Relaxed structures from a DFT study of the aqueous equilibrium [VO2Cl(OH)]⁻ ⇌ [VO3Cl]²⁻ + H⁺

They can include metastable forms and fragments. Learned potentials proposed many of the starting structures.

A dissolved species (1 Cl, 3 O and 1 V atoms, charge -2, singlet), relaxed in B3LYP-D4 in a continuum of water:
5
pbc="F F F"
V 0 0.155 0.026
Cl -0.004 -2.126 -0.346
O 0.943 0.451 1.368
O -1.576 0.633 0.282
O 0.638 0.887 -1.329

A dissolved species with 12 outer waters (1 Cl, 24 H, 15 O and 1 V atoms, charge -2, singlet), relaxed in B3LYP-D4 in a continuum of water:
41
pbc="F F F"
V -0.105 -2.19 -0.322
Cl 0.547 -4.321 -0.783
O 0.469 -1.768 1.181
O -1.765 -2.127 -0.324
O 0.519 -1.174 -1.503
O -1.955 1.917 -1.754
H -2.518 2.695 -1.877
H -2.311 1.429 -0.96
O 0.776 1.576 -1.425
H 0.745 0.59 -1.41
H -0.166 1.841 -1.527
O 2.195 2.644 0.556
H 1.628 2.29 -0.188
H 2.407 3.559 0.321
O -2.761 0.4 0.298
H -2.174 0.492 1.087
H -2.522 -0.496 -0.032
O -1.029 0.199 2.446
H -0.352 0.878 2.657
H -0.511 -0.529 2.029
O -2.845 -2.456 2.225
H -2.468 -2.379 1.317
H -2.488 -1.681 2.685
O 1.145 1.873 2.943
H 1.511 2.273 2.114
H 1.237 2.545 3.634
O 3.994 0.496 0.696
H 3.521 0.026 1.425
H 3.48 1.328 0.602
O -1.329 -0.311 -3.359
H -0.651 -0.676 -2.738
H -1.622 0.514 -2.917
O 3.318 -1.008 -1.565
H 3.553 -0.477 -0.769
H 2.338 -1.077 -1.537
O 2.436 -0.633 2.691
H 2.016 0.221 2.93
H 1.752 -1.087 2.141
O -3.466 -2.031 -3.365
H -2.697 -1.407 -3.374
H -3.852 -1.958 -4.25

A dissolved species with 12 outer waters (1 Cl, 24 H, 15 O and 1 V atoms, charge -2, singlet), relaxed in B3LYP-D4 in a continuum of water:
41
pbc="F F F"
V 0.189 -0.825 -1.156
Cl 0.834 -2.644 -2.346
O 1.143 -0.728 0.22
O -1.425 -0.993 -0.742
O 0.401 0.52 -2.098
O -2.078 -2.827 1.23
H -1.881 -2.202 0.491
H -2.423 -2.245 1.944
O -2.179 0.884 1.17
H -1.289 1.09 1.552
H -1.975 0.202 0.487
O 1.306 0.554 -4.762
H 2.206 0.918 -4.617
H 0.931 0.504 -3.857
O 2.669 2.029 -1.625
H 1.831 1.532 -1.788
H 3.117 1.497 -0.928
O -0.12 -0.924 4.081
H 0.206 -1.624 3.452
H 0.306 -1.104 4.933
O 3.811 1.692 -4.074
H 3.481 1.82 -3.146
H 4.515 1.03 -3.999
O 0.568 -2.652 2.113
H -0.355 -2.859 1.829
H 0.854 -1.984 1.444
O 3.627 0.318 0.372
H 2.741 -0.13 0.333
H 4.252 -0.333 0.02
O -2.797 -0.938 3.211
H -2.697 -0.231 2.533
H -1.926 -0.941 3.666
O 0.383 1.094 2.181
H 0.723 0.492 1.479
H 0.27 0.502 2.956
O -3.194 2.73 -0.573
H -4.074 2.992 -0.263
H -2.836 2.143 0.139
O -3.235 0.453 -2.296
H -2.596 -0.097 -1.788
H -3.284 1.285 -1.779
